Relaxed structures from a DFT study of these cases:
- an O vacancy with added 2 H near the interface of amorphous Al2O3 on amorphous InGaZnO4
- an O vacancy near the interface of amorphous Al2O3 on amorphous InGaZnO4

They can include metastable forms and reference structures, such as a clean host or a free molecule. Learned potentials proposed many of the starting structures, and made any amorphous part.

A periodic cell (Al52Ga20H2In20O157Zn20), relaxed in r2SCAN:
271
Lattice="11 0 0 0 11 0 0 0 25.6374" pbc="T T T"
O 7.58 9.5 0.19
O 0.293 9.923 0.199
Ga 8.301 3.777 0.308
In 2.568 3.962 0.493
O 5.696 7.19 0.63
Zn 7.001 0.282 0.71
Zn 3.568 0.552 0.692
In 9.415 9.104 1.038
O 5.826 3.239 1.146
Ga 5.687 5.305 1.073
O 8.961 5.354 1.083
In 3.575 7.528 1.078
O 1.393 7.73 1.12
In 10.947 6.155 1.183
O 3.833 5.401 1.297
O 3.087 2.214 1.64
O 9.092 2.679 1.581
Zn 10.996 2.902 1.638
O 3.333 9.822 1.59
O 0.403 0.974 1.717
Zn 1.453 9.655 1.832
O 0.942 4.486 2.158
O 5.804 0.306 2.328
O 8.761 10.652 2.391
O 9.634 7.57 2.522
Ga 5.755 2.14 2.552
O 6.383 5.561 2.845
Zn 8.433 5.846 2.954
Ga 10.339 0.324 3.059
O 4.277 7.708 3.087
Ga 2.823 2.047 3.439
Zn 8.837 2.906 3.486
O 0.369 9.749 3.474
In 4.24 9.893 3.498
O 1.019 6.728 3.689
O 7.135 2.131 3.781
O 4.573 2.717 3.881
Zn 4.967 4.729 3.965
Ga 1.315 4.886 3.971
Ga 10.709 8.002 3.977
In 7.347 10.947 4.09
O 2.889 0.389 4.183
O 9.374 4.57 4.235
O 1.581 3.022 4.321
Zn 2.84 7.137 4.263
In 6.014 7.34 4.296
O 10.068 1.491 4.45
O 6 9.411 4.46
O 3.185 5.21 4.569
O 7.928 6.903 4.953
Zn 1.557 10.211 5.031
O 2.923 8.855 5.118
O 8.74 10.063 5.413
Ga 5.727 2.468 5.47
O 6.166 4.277 5.517
Zn 0.105 2.976 5.632
O 10.653 8.162 5.783
O 6.61 0.944 5.909
O 0.847 4.933 5.909
In 8.278 4.998 5.941
O 5.053 6.841 6.14
In 9.726 0.554 6.432
In 2.796 4.12 6.422
In 8.627 8.252 6.546
O 4.157 2.391 6.577
O 0.784 10.78 6.726
Zn 0.277 6.559 6.751
In 3.844 8.309 6.923
Zn 2.737 0.97 7.009
O 9.729 2.639 7.024
O 1.506 2.542 7.128
O 4.149 10.455 7.274
Zn 5.656 5.402 7.366
O 9.377 6.333 7.363
O 1.73 7.7 7.636
In 6.346 10.867 7.623
O 7.421 4.431 7.789
O 7.004 8.867 7.776
Ga 0.768 9.3 7.866
O 8.428 0.437 8.132
O 4.015 4.524 8.114
In 8.075 2.562 8.508
Ga 4.414 2.701 8.532
O 6.06 1.837 8.652
In 0.235 3.022 8.722
O 10.105 9.075 8.691
Zn 8.536 5.548 8.987
O 4.181 8.379 9.028
O 3.255 1.243 9.113
Ga 3.819 10.3 9.143
O 5.975 6.108 9.293
O 1.928 9.839 9.301
O 9.469 3.857 9.617
Zn 2.3 7.736 9.633
In 6.301 8.16 9.615
O 10.84 1.251 9.801
O 1.688 3.793 10.014
O 5.513 10.455 10.007
In 9.287 10.891 10
Zn 1.563 0.546 10.115
Ga 10.014 7.91 10.183
Ga 4.737 5.239 10.312
O 8.37 7.018 10.289
O 4.616 3.351 10.422
O 0.58 7.016 10.451
Zn 6.102 1.383 10.63
O 8.051 1.561 10.616
O 3.243 6.367 10.733
Ga 2.925 2.924 11.145
In 1.366 5.347 11.447
O 9.81 9.354 11.403
In 9.328 2.931 11.587
O 2.224 1.338 11.751
O 3.197 9.186 11.779
Zn 7.585 6.112 11.916
Zn 4.809 10.286 11.948
O 5.438 5.872 12.068
Ga 4.176 7.404 12.052
O 5.736 8.516 12.184
O 10.83 4.209 12.299
O 5.276 1.081 12.385
O 2.84 4.171 12.495
O 8.014 4.342 12.451
O 10.168 1.291 12.82
Ga 1.005 1.245 13.101
Ga 9.791 8.775 13.146
O 8.309 7.582 13.253
Ga 2.225 9.025 13.339
Zn 4.379 4.73 13.429
O 0.512 8.096 13.55
O 3.168 7.284 13.58
Ga 5.926 1.894 13.85
Ga 6.664 8.226 13.759
O 1.452 10.675 13.937
Al 0.035 4.028 14.01
O 7.744 2.081 14.084
Al 7.738 3.945 14.146
O 5.829 3.691 14.168
O 1.087 5.388 14.348
O 6.927 10.015 14.306
O 0.941 2.564 14.38
H 7.954 9.999 14.41
O 9.448 9.893 14.607
In 9.434 1.107 14.835
O 9.491 3.845 14.897
Al 0.678 6.986 14.923
O 7.428 5.481 15.115
O 3.147 9.225 15.093
H 5.4 1.057 15.249
O 5.701 7.55 15.247
O 4.069 5.655 15.317
Al 3.677 7.499 15.357
Al 1.97 10.408 15.667
O 2.945 3.42 15.841
Al 2.228 5.062 15.822
Al 5.777 5.671 15.833
O 10.169 7.209 15.768
Al 6.421 10.837 15.808
O 2.015 6.893 16.094
Al 1.355 2.484 16.153
Al 8.558 6.477 16.165
Al 9.796 8.98 16.188
O 2.235 0.976 16.319
O 8.13 8.275 16.345
O 7.993 0.278 16.38
O 0.478 9.638 16.365
O 10.527 1.86 16.512
O 0.633 4.219 16.562
Al 9.817 3.572 16.747
O 5.53 9.734 16.786
O 5.608 4.283 17.022
Al 6.476 8.182 16.975
Al 3.987 3.64 17.22
O 7.999 2.825 17.25
O 8.932 5.116 17.264
O 4.098 7.643 17.307
O 6.773 6.406 17.367
Al 7.257 4.353 17.685
O 2.74 10.135 17.679
O 2.783 5.022 17.791
Al 7.901 1.199 17.881
Al 4.204 9.296 17.878
O 4.205 2.139 18.06
O 1.531 2.493 18.135
Al 0.997 9.562 18.084
Al 2.622 1.015 18.175
Al 2.734 6.817 18.178
Al 1.107 4.263 18.48
O 10.162 9.08 18.487
O 6.418 0.546 18.611
O 10.257 3.449 18.596
O 1.4 7.932 18.558
O 6.751 8.502 18.733
Al 10.881 1.767 18.765
O 0.16 5.735 18.824
O 0.858 0.16 18.862
O 9.313 0.825 18.851
Al 9.478 5.031 19.235
Al 7.241 6.799 19.194
O 8.981 6.832 19.334
Al 10.731 7.411 19.253
O 7.486 4.755 19.385
Al 5.097 1.524 19.511
O 4.554 9.331 19.639
Al 9.482 10.265 19.667
O 3.451 6.715 19.846
Al 6.369 9.958 19.827
O 3.355 0.81 19.877
O 1.867 4.227 20.253
O 5.946 6.384 20.339
O 0.458 1.869 20.515
O 6.008 2.799 20.457
O 7.99 10.165 20.514
Al 4.827 7.737 20.715
Al 0.978 0.152 20.761
Al 6.155 4.622 20.806
O 2.068 9.721 20.844
O 5.581 0.351 20.883
O 9.794 4.718 20.958
Al 2.936 5.461 20.97
O 0.112 7.459 20.979
Al 3.757 10.419 20.979
O 10.449 10.316 21.092
Al 1.321 3.027 21.447
O 6.198 8.769 21.442
O 4.362 4.561 21.582
Al 6.606 1.654 21.839
Al 0.072 5.78 21.828
Al 1.662 8.148 21.765
O 3.622 8.232 21.982
O 1.851 6.269 22.107
O 8.27 2.343 22.248
Al 7.58 9.608 22.152
O 7.194 4.866 22.3
Al 8.872 4.204 22.397
O 2.704 2.441 22.458
O 1.021 0.401 22.563
O 0.49 4.003 22.63
O 3.875 10.921 22.763
Al 4.134 3.386 22.902
Al 10.605 10.214 22.896
O 6.975 0.097 23.004
O 9.053 9.072 22.997
O 5.609 2.422 23.114
O 9.796 5.946 23.094
Al 2.483 0.859 23.312
O 0.753 8.807 23.263
O 5.019 6.413 23.555
Al 4.151 7.888 23.621
Al 6.579 5.764 23.713
Al 9.28 7.46 23.777
Al 5.351 10.82 23.764
Al 8.726 1.746 23.877
O 10.003 0.538 24.175
O 9.33 3.557 24.181
O 7.575 7.171 24.184
O 5.365 9.106 24.228
Al 0.116 3.96 24.324
O 4.044 3.486 24.664
O 2.835 8.042 24.746
O 2.171 0.565 24.974
Al 5.709 2.653 25.009
Al 1.051 8.383 25.01
O 6.7 4.612 25.084
O 5.202 0.823 25.223
O 7.508 1.969 25.167
O 0.993 5.182 25.204
O 10.264 7.67 25.234
Al 6.566 8.233 25.203
O 0.591 2.594 25.326
Al 0.458 0.759 25.495

A periodic cell (Al52Ga20H2In20O157Zn20), relaxed in r2SCAN:
271
Lattice="11 0 0 0 11 0 0 0 25.6374" pbc="T T T"
O 7.595 9.498 0.178
O 0.311 9.922 0.203
Ga 8.301 3.789 0.321
In 2.577 3.948 0.491
O 5.69 7.174 0.593
Zn 7.051 0.286 0.731
Zn 3.604 0.534 0.706
In 9.429 9.101 1.032
O 5.847 3.243 1.142
Ga 5.691 5.296 1.073
O 8.963 5.363 1.09
In 3.578 7.516 1.083
O 1.399 7.73 1.13
In 10.957 6.156 1.214
O 3.838 5.39 1.288
O 3.1 2.204 1.628
O 9.102 2.679 1.573
Zn 0 2.892 1.644
O 3.342 9.801 1.582
O 0.42 0.97 1.722
Zn 1.464 9.651 1.846
O 0.95 4.465 2.154
O 5.793 0.296 2.305
O 8.752 10.67 2.35
Ga 5.755 2.13 2.542
O 9.618 7.578 2.52
O 6.379 5.555 2.841
Ga 10.331 0.319 3.044
Zn 8.428 5.849 2.965
O 4.282 7.686 3.08
Ga 2.817 2.034 3.424
Zn 8.826 2.904 3.478
O 0.348 9.74 3.463
In 4.24 9.872 3.496
O 0.981 6.708 3.653
O 7.142 2.103 3.755
O 4.565 2.704 3.86
Zn 4.958 4.718 3.965
Ga 1.295 4.869 3.963
Ga 10.69 7.997 3.982
O 2.875 0.365 4.139
In 7.341 10.93 4.068
O 9.368 4.56 4.232
Zn 2.812 7.116 4.211
O 1.585 3.003 4.327
In 6.013 7.32 4.301
O 10.064 1.486 4.43
O 6.003 9.388 4.44
O 3.164 5.2 4.542
O 7.933 6.883 4.944
Zn 1.551 10.207 5.008
O 2.889 8.824 5.079
O 8.747 10.038 5.374
Ga 5.681 2.44 5.464
O 6.156 4.236 5.498
Zn 0.072 2.97 5.617
O 10.653 8.137 5.79
O 6.548 0.898 5.86
O 0.813 4.915 5.878
In 8.259 4.976 5.941
O 5.046 6.813 6.13
In 9.717 0.543 6.399
In 2.752 4.082 6.379
O 4.094 2.345 6.534
In 8.628 8.234 6.546
O 0.766 10.754 6.702
Zn 0.241 6.512 6.764
In 3.782 8.245 6.889
Zn 2.672 0.943 7
O 9.675 2.637 6.981
O 1.446 2.527 7.122
O 4.089 10.401 7.212
Zn 5.618 5.384 7.376
O 9.35 6.304 7.378
O 1.702 7.643 7.62
In 6.288 10.809 7.564
O 6.984 8.821 7.739
O 7.37 4.441 7.78
Ga 0.737 9.245 7.813
O 3.971 4.503 8.034
O 8.373 0.414 8.06
In 8.037 2.549 8.433
O 6.02 1.835 8.546
Ga 4.359 2.697 8.485
O 10.061 9.018 8.623
In 0.206 3.043 8.735
Zn 8.469 5.533 9.014
O 4.129 8.324 8.987
O 3.229 1.2 9.07
Ga 3.764 10.245 9.075
O 5.931 6.066 9.341
O 1.877 9.798 9.257
O 9.392 3.819 9.581
Zn 2.272 7.673 9.636
In 6.254 8.126 9.57
O 10.793 1.23 9.745
O 5.518 10.382 9.85
In 9.257 10.846 9.889
O 1.693 3.844 9.954
Zn 1.514 0.506 10.067
Ga 9.986 7.867 10.146
O 8.33 7.003 10.321
O 4.571 3.33 10.362
Ga 4.713 5.203 10.39
O 0.537 6.952 10.418
Zn 6.062 1.332 10.453
O 8.007 1.479 10.573
O 3.242 6.356 10.776
Ga 2.867 2.904 11.091
O 9.793 9.363 11.301
In 9.262 2.832 11.524
In 1.31 5.328 11.527
O 2.162 1.314 11.688
O 3.168 9.177 11.723
Zn 4.761 10.249 11.812
Zn 7.504 6.223 12.039
O 5.241 1.043 12.15
O 10.937 3.778 12.145
Ga 4.191 7.371 12.085
O 5.417 5.784 12.166
O 5.721 8.525 12.172
O 8.031 4.376 12.442
O 2.845 4.127 12.452
O 10.126 1.23 12.883
Ga 0.977 1.259 13.073
Ga 9.763 8.889 13.066
O 8.194 7.814 13.266
Ga 2.241 9.092 13.312
O 0.518 8.24 13.443
Zn 4.361 4.569 13.465
Ga 6.082 1.513 13.645
O 3.159 7.327 13.571
O 0.805 5.521 13.725
Ga 6.627 8.671 13.805
Al 0.121 3.95 13.871
O 1.511 10.738 13.958
O 7.723 2.186 14.128
Al 8.001 3.977 14.129
O 5.216 3.013 14.341
O 6.373 10.533 14.288
O 1.073 2.567 14.366
O 9.501 9.932 14.548
Al 0.719 6.945 14.646
In 9.408 1.035 14.866
O 9.624 3.86 14.859
O 7.463 5.493 14.98
O 3.137 9.231 15.116
O 4.183 5.683 15.309
Al 3.644 7.506 15.336
O 5.779 7.682 15.26
O 10.229 7.206 15.549
Al 1.97 10.412 15.678
Al 5.87 5.816 15.828
O 1.993 6.781 15.84
O 3.066 3.427 15.911
H 5.455 1.295 15.987
Al 8.669 6.478 15.994
Al 9.856 8.956 15.976
Al 6.385 10.943 16.004
Al 1.456 2.525 16.135
Al 4.742 2.953 16.091
Al 2.483 5.072 16.142
O 2.326 0.987 16.339
O 8.058 0.233 16.412
O 8.24 8.239 16.354
O 0.455 9.668 16.4
O 10.612 1.879 16.503
O 0.746 4.26 16.452
Al 9.94 3.609 16.708
O 5.864 4.199 16.685
O 5.564 9.715 16.893
Al 6.587 8.222 16.983
O 8.146 2.824 17.228
O 8.979 5.158 17.158
O 3.999 7.63 17.313
O 6.73 6.423 17.361
Al 7.358 4.349 17.595
O 2.711 10.099 17.69
Al 8.018 1.216 17.873
O 4.464 2.399 17.942
O 2.667 5.189 17.919
Al 4.188 9.266 17.882
O 1.606 2.523 18.146
Al 0.957 9.541 18.116
Al 2.505 0.919 18.174
H 3.882 3.127 18.223
Al 2.776 6.865 18.373
O 6.489 0.599 18.545
Al 1.164 4.324 18.527
O 10.333 3.497 18.561
O 1.409 7.93 18.594
O 6.841 8.504 18.749
O 10.224 9.089 18.658
Al 10.929 1.81 18.751
O 0.894 0.185 18.872
O 9.381 0.853 18.895
O 0.141 5.753 18.866
Al 7.262 6.781 19.177
O 7.516 4.747 19.314
Al 9.504 5.04 19.267
Al 10.73 7.424 19.318
O 8.988 6.819 19.393
Al 5.232 1.551 19.455
O 4.589 9.317 19.642
O 3.515 0.864 19.684
Al 9.497 10.291 19.724
Al 6.401 9.922 19.834
O 3.493 6.755 19.985
O 1.882 4.262 20.313
O 5.982 6.382 20.341
O 0.501 1.895 20.513
O 6.08 2.801 20.458
O 7.996 10.212 20.541
Al 0.953 0.18 20.816
O 5.622 0.358 20.838
Al 6.192 4.622 20.796
Al 4.871 7.738 20.798
O 2.116 9.817 20.847
Al 3.818 10.496 20.924
O 9.831 4.691 20.977
O 0.167 7.467 21.03
Al 2.97 5.463 21.056
O 10.446 10.354 21.157
Al 1.337 3.043 21.48
O 6.237 8.772 21.457
O 4.404 4.536 21.581
Al 6.652 1.65 21.849
Al 1.712 8.183 21.803
Al 0.114 5.782 21.863
O 3.632 8.291 22.019
O 1.888 6.283 22.181
Al 7.609 9.619 22.174
O 8.309 2.34 22.268
O 7.223 4.865 22.291
O 2.735 2.433 22.442
Al 8.9 4.209 22.417
O 1.021 0.447 22.602
O 0.518 4.012 22.667
O 3.915 10.968 22.726
Al 4.169 3.367 22.9
O 6.982 0.101 23.003
O 9.075 9.076 23.019
Al 10.618 10.231 22.952
O 5.643 2.417 23.11
O 9.804 5.945 23.096
Al 2.511 0.862 23.323
O 0.794 8.847 23.282
O 5.044 6.438 23.469
Al 4.161 7.899 23.641
Al 6.59 5.767 23.698
Al 9.289 7.455 23.787
Al 5.364 10.831 23.768
Al 8.757 1.762 23.904
O 10.014 0.542 24.212
O 9.351 3.564 24.201
O 7.582 7.173 24.179
O 5.372 9.119 24.235
Al 0.131 3.964 24.355
O 4.062 3.483 24.655
O 2.844 8.023 24.758
O 2.205 0.551 24.98
Al 5.728 2.651 25.011
Al 1.065 8.38 25.024
O 6.704 4.614 25.067
O 5.215 0.831 25.219
O 7.523 1.97 25.172
O 1.001 5.191 25.226
O 10.284 7.668 25.231
Al 6.576 8.237 25.203
O 0.628 2.59 25.331
Al 0.493 0.756 25.509

A periodic cell (Al52Ga20H2In20O157Zn20), relaxed in r2SCAN:
271
Lattice="11 0 0 0 11 0 0 0 25.6374" pbc="T T T"
O 7.576 9.467 0.227
O 0.287 9.908 0.245
Ga 8.304 3.751 0.313
In 2.577 3.943 0.489
Zn 6.955 0.24 0.69
Zn 3.558 0.536 0.691
O 5.712 7.177 0.664
In 9.417 9.084 1.048
Ga 5.697 5.291 1.073
O 8.969 5.329 1.095
In 3.584 7.506 1.082
O 1.397 7.712 1.138
O 5.851 3.221 1.176
In 10.951 6.138 1.168
O 3.843 5.378 1.317
O 3.088 2.202 1.645
O 9.095 2.664 1.605
Zn -0.001 2.891 1.639
O 3.349 9.808 1.602
O 0.414 0.968 1.74
Zn 1.473 9.636 1.844
O 0.933 4.475 2.182
O 5.828 0.284 2.357
O 8.794 10.604 2.448
O 9.648 7.543 2.536
Ga 5.803 2.117 2.578
O 6.397 5.55 2.861
Zn 8.448 5.818 2.952
Ga 10.367 0.301 3.08
O 4.294 7.696 3.091
Ga 2.844 2.027 3.44
Zn 8.862 2.885 3.503
O 0.402 9.731 3.495
In 4.27 9.877 3.499
O 1.059 6.722 3.716
O 7.171 2.097 3.818
O 4.598 2.684 3.893
Zn 4.986 4.696 3.962
Ga 1.339 4.879 3.972
Ga 10.739 7.984 3.971
In 7.373 10.924 4.115
O 2.908 0.365 4.166
O 9.367 4.558 4.254
Zn 2.881 7.12 4.29
In 6.033 7.322 4.28
O 1.629 3.012 4.357
O 10.109 1.473 4.474
O 6.029 9.386 4.461
O 3.207 5.187 4.563
O 7.928 6.897 4.987
Zn 1.598 10.195 5.041
O 2.955 8.84 5.135
Ga 5.715 2.437 5.508
O 6.174 4.245 5.523
O 8.766 10.068 5.455
Zn 0.129 2.962 5.652
O 10.652 8.136 5.771
O 6.581 0.899 5.925
O 0.855 4.919 5.906
In 8.288 4.996 5.956
O 5.037 6.838 6.104
In 2.798 4.066 6.388
In 9.764 0.556 6.46
O 4.152 2.358 6.599
In 8.658 8.247 6.572
Zn 0.285 6.548 6.738
O 0.81 10.762 6.724
In 3.877 8.306 6.946
O 9.729 2.642 7.013
Zn 2.755 0.951 7.088
O 1.504 2.527 7.161
Zn 5.65 5.404 7.335
O 4.131 10.415 7.292
O 9.398 6.319 7.379
O 1.733 7.702 7.613
In 6.355 10.83 7.649
O 7.431 4.443 7.782
O 7.037 8.817 7.778
Ga 0.804 9.316 7.896
O 3.997 4.542 8.035
O 8.436 0.429 8.116
In 8.093 2.572 8.493
O 6.079 1.912 8.637
Ga 4.412 2.742 8.578
O 10.108 9.069 8.629
In 0.261 3.066 8.772
Zn 8.512 5.55 9.011
O 3.327 1.188 9.117
O 4.187 8.359 9.061
O 5.923 6.155 9.197
Ga 3.879 10.255 9.203
O 1.946 9.79 9.343
O 10.944 1.16 9.578
O 9.458 3.852 9.61
Zn 2.224 7.628 9.577
In 6.315 8.174 9.657
O 5.721 10.407 9.752
O 1.675 3.941 9.993
In 9.363 10.928 9.957
Zn 1.65 0.536 10.13
Ga 9.967 7.92 10.142
O 8.305 7.076 10.235
Ga 4.666 5.346 10.26
O 4.5 3.483 10.383
O 0.467 6.942 10.379
Zn 6.163 1.256 10.526
O 8.104 1.535 10.547
O 3.188 6.457 10.751
Ga 2.846 3.047 11.193
O 9.758 9.393 11.3
In 9.274 2.89 11.622
In 1.165 5.359 11.612
O 2.153 1.433 11.713
O 5.458 6.028 11.91
Ga 4.23 7.612 11.917
O 3.368 9.415 11.865
Zn 7.527 6.247 11.99
O 5.883 8.606 11.961
O 5.248 1.294 12.152
O 0.023 3.653 12.264
O 8.138 4.473 12.38
O 2.787 4.277 12.537
Zn 4.989 10.428 12.455
O 10.045 1.15 12.8
Ga 0.899 1.279 13.05
Ga 9.77 8.944 13.099
O 8.268 7.764 13.183
Zn 4.224 5.155 13.34
Ga 2.25 9.11 13.325
O 0.523 8.264 13.42
O 3.313 7.303 13.473
Ga 5.636 2.292 13.655
O 0.474 5.624 13.653
Ga 6.665 8.466 13.764
O 1.487 10.749 13.903
O 7.464 2.202 14.011
O 5.856 4.186 13.994
Al 0.084 3.965 14.074
Al 7.783 4.028 14.052
O 6.218 10.225 14.141
O 1.037 2.503 14.36
H 4.349 2.052 14.511
O 9.451 9.969 14.56
Al 0.58 6.985 14.681
In 9.225 1.144 14.789
O 9.449 3.619 14.809
O 7.6 5.547 15.034
O 3.067 9.2 15.087
O 5.727 7.52 15.152
Al 3.643 7.478 15.321
O 4.075 5.673 15.37
Al 5.837 5.453 15.519
Al 1.914 10.433 15.645
O 1.948 6.772 15.722
O 10.166 7.285 15.664
Al 6.321 10.852 15.784
O 3.031 3.4 15.939
H 5.605 1.294 16.053
Al 1.4 2.495 16.119
O 0.635 4.258 16.075
Al 2.424 5.053 16.105
Al 8.614 6.511 16.141
Al 9.754 9.037 16.056
O 7.963 0.22 16.317
O 2.29 0.98 16.32
O 8.114 8.271 16.351
O 0.425 9.693 16.38
O 10.563 1.847 16.521
Al 4.54 2.73 16.477
Al 9.838 3.543 16.683
O 5.77 4.004 16.682
O 5.529 9.666 16.795
Al 6.432 8.083 16.913
O 8.981 5.112 17.202
O 8.086 2.797 17.255
O 6.725 6.288 17.326
O 3.965 7.638 17.294
Al 7.277 4.343 17.579
O 2.72 10.132 17.712
Al 7.911 1.153 17.828
O 2.491 5.211 17.874
Al 4.186 9.284 17.861
O 4.26 1.935 18
O 1.541 2.558 18.091
Al 0.963 9.566 18.084
Al 2.617 1.019 18.186
Al 2.731 6.866 18.35
O 10.333 3.496 18.525
O 6.476 0.493 18.649
O 1.362 7.93 18.563
O 10.18 9.086 18.589
Al 10.886 1.773 18.656
Al 1.155 4.284 18.677
O 6.685 8.414 18.708
O 0.869 0.187 18.847
O 9.319 0.825 18.828
O 0.126 5.727 18.949
Al 7.198 6.728 19.142
Al 9.458 5.016 19.215
O 7.459 4.704 19.319
O 8.937 6.807 19.317
Al 10.685 7.423 19.288
Al 5.112 1.469 19.507
O 4.543 9.317 19.646
Al 9.48 10.291 19.683
Al 6.377 9.912 19.784
O 3.326 0.842 19.931
O 3.461 6.721 19.957
O 1.897 4.214 20.364
O 5.946 6.342 20.354
O 0.455 1.899 20.47
O 5.993 2.762 20.474
O 7.985 10.113 20.506
Al 0.976 0.184 20.739
Al 4.853 7.728 20.744
Al 6.16 4.585 20.787
O 5.576 0.309 20.896
O 2.047 9.727 20.867
O 9.754 4.691 20.955
O 0.085 7.47 21.022
Al 3.748 10.415 20.978
Al 2.956 5.454 21.071
O 10.435 10.373 21.114
Al 1.309 2.978 21.496
O 6.203 8.732 21.473
O 4.384 4.548 21.646
Al 6.604 1.621 21.833
Al 0.048 5.766 21.81
Al 1.65 8.153 21.783
O 3.62 8.24 22.009
Al 7.588 9.582 22.144
O 1.823 6.27 22.154
O 8.268 2.315 22.265
O 7.187 4.828 22.308
Al 8.867 4.166 22.399
O 2.7 2.437 22.521
O 1.007 0.451 22.558
O 0.443 3.966 22.642
O 3.87 10.907 22.782
Al 4.153 3.347 22.925
Al 10.608 10.229 22.893
O 6.993 0.074 23.018
O 9.06 9.062 23.008
O 5.614 2.366 23.14
O 9.795 5.919 23.109
Al 2.478 0.837 23.324
O 0.765 8.841 23.29
O 5.027 6.426 23.611
Al 4.152 7.9 23.637
Al 6.581 5.745 23.707
Al 9.286 7.445 23.772
Al 5.356 10.815 23.758
Al 8.711 1.708 23.887
O 10.003 0.52 24.208
O 9.317 3.527 24.213
O 7.584 7.148 24.197
Al 0.101 3.94 24.334
O 5.367 9.108 24.26
O 4.072 3.469 24.692
O 2.837 8.039 24.772
O 2.157 0.529 24.986
Al 5.721 2.63 25.029
Al 1.053 8.385 25.022
O 6.702 4.596 25.098
O 5.205 0.797 25.246
O 7.508 1.939 25.192
O 1 5.152 25.217
O 10.271 7.655 25.24
Al 6.566 8.207 25.206
O 0.596 2.579 25.345
Al 0.45 0.743 25.51
